Relaxed surfaces of LiAg2SbS4 (Pmn21)

Miller indices refer to the conventional cell with roughly a = 8.1 Å, b = 6.9 Å, c = 6.7 Å. A slab's termination, or an adsorbate's site, needn't be the most stable one. Unless it was free, the lattice is the bulk crystal's, which may come from another functional.

A (010) slab (8 Ag, 4 Li, 16 S and 4 Sb atoms), relaxed in r2SCAN+rVV10:
32
Lattice="6.6202 0 0 0 7.8589 0 0 0 26.2394" pbc="T T F"
S 3.985 1.999 7.059
S 3.985 5.86 7.059
Ag 6.264 1.858 7.867
Ag 6.264 6.001 7.867
Sb 3.346 3.929 8.237
Li 3.536 0 8.431
S 0.983 3.929 8.386
S 1.068 0 8.73
S 4.322 3.929 10.408
S 4.356 0 10.731
Li 0.153 3.929 10.657
Sb 0.085 0 10.886
Ag 3.304 2.085 11.797
Ag 3.304 5.774 11.797
S 0.798 1.947 12.013
S 0.798 5.912 12.013
S 4.108 1.982 14.226
S 4.108 5.877 14.226
Ag 6.615 1.845 14.443
Ag 6.615 6.014 14.443
Sb 3.395 3.929 15.353
S 1.046 3.929 15.509
Li 3.463 0 15.583
S 1.012 0 15.832
S 4.378 3.929 17.509
Li 0.226 3.929 17.808
S 4.293 0 17.854
Sb 0.035 0 18.003
Ag 2.953 2.071 18.373
Ag 2.953 5.788 18.373
S 0.675 1.93 19.18
S 0.675 5.929 19.18

A (230) slab (24 Ag, 12 Li, 48 S and 12 Sb atoms), relaxed in r2SCAN+rVV10 with the first 58 atoms held:
96
Lattice="6.6202 0 0 0 27.4898 0 0 0 28.5648" pbc="T T F"
Ag 3.242 6.156 11.217
S 4.048 10.859 11.211
Sb 3.329 13.114 11.209
S 4.287 17.707 11.229
S 4.048 24.552 11.241
S 0.738 6.307 11.262
S 0.976 13.153 11.274
Sb 0.019 17.746 11.294
S 0.738 20.001 11.292
Ag 6.552 24.704 11.286
Li 3.413 26.931 11.33
Ag 6.552 10.827 11.366
S 0.972 27.013 11.467
S 4.282 14.222 13.057
S 4.287 0.592 13.25
Ag 3.242 2.918 13.158
Li 0.103 14.304 13.194
Ag 3.242 16.53 13.237
S 4.048 21.233 13.231
Sb 3.329 23.489 13.23
Sb 0.019 0.631 13.314
S 0.738 2.886 13.313
S 4.048 7.437 13.262
Ag 6.552 7.589 13.307
S 0.738 16.682 13.282
S 0.976 23.527 13.295
Li 3.413 9.816 13.35
Ag 6.552 21.202 13.387
S 0.972 9.898 13.487
S 4.282 24.596 15.078
Ag 3.242 13.293 15.178
Li 0.103 24.679 15.215
S 4.048 4.118 15.252
S 0.976 6.412 15.315
Sb 3.329 6.374 15.251
Sb 0.019 11.006 15.335
S 4.287 10.967 15.27
S 0.738 13.261 15.333
S 4.048 17.812 15.283
Ag 6.552 17.964 15.328
Ag 3.242 26.905 15.258
S 0.738 27.057 15.303
Ag 6.552 4.087 15.407
Li 3.413 20.191 15.371
S 0.972 20.273 15.508
S 4.282 7.481 17.098
Li 0.103 7.564 17.235
Ag 3.242 23.668 17.199
S 4.048 0.697 17.303
Ag 6.552 0.849 17.348
Ag 3.242 9.79 17.278
S 0.738 9.942 17.324
S 4.048 14.493 17.273
Sb 3.329 16.748 17.271
S 0.976 16.787 17.336
S 4.287 21.342 17.291
Sb 0.019 21.381 17.355
S 0.738 23.636 17.354
S 3.943 3.616 7.143
S 0.849 6.426 7.316
Li 3.156 5.815 7.625
Ag 6.196 4.35 7.699
S 3.893 0.354 9.131
S 4.25 7.308 9.127
Sb 3.261 2.614 9.155
S 0.897 2.778 9.191
S 0.589 9.68 9.196
S 3.997 14.084 9.181
Sb 0.009 7.416 9.267
S 0.857 16.792 9.325
Li 3.192 16.291 9.634
Ag 2.944 9.287 9.681
Ag 6.193 0.755 9.79
Ag 6.303 14.651 9.751
S 4.216 3.805 10.98
Li 0.062 3.926 11.156
Ag 3.066 19.702 11.66
Ag 6.376 14.793 16.905
Li 3.372 3.079 17.409
S 0.905 3.2 17.584
Ag 2.883 6.25 18.775
Ag 2.993 19.844 18.814
Li 6.502 18.203 18.931
Ag 6.254 25.207 18.883
S 4.167 17.702 19.239
Sb 3.319 27.079 19.297
S 4.207 4.227 19.374
Sb 6.571 4.391 19.41
S 0.582 6.65 19.434
S 0.687 20.411 19.384
S 3.899 24.815 19.369
S 0.94 27.186 19.438
Li 6.466 1.19 20.94
Ag 2.886 2.654 20.866
S 4.159 0.578 21.249
S 0.633 3.388 21.422
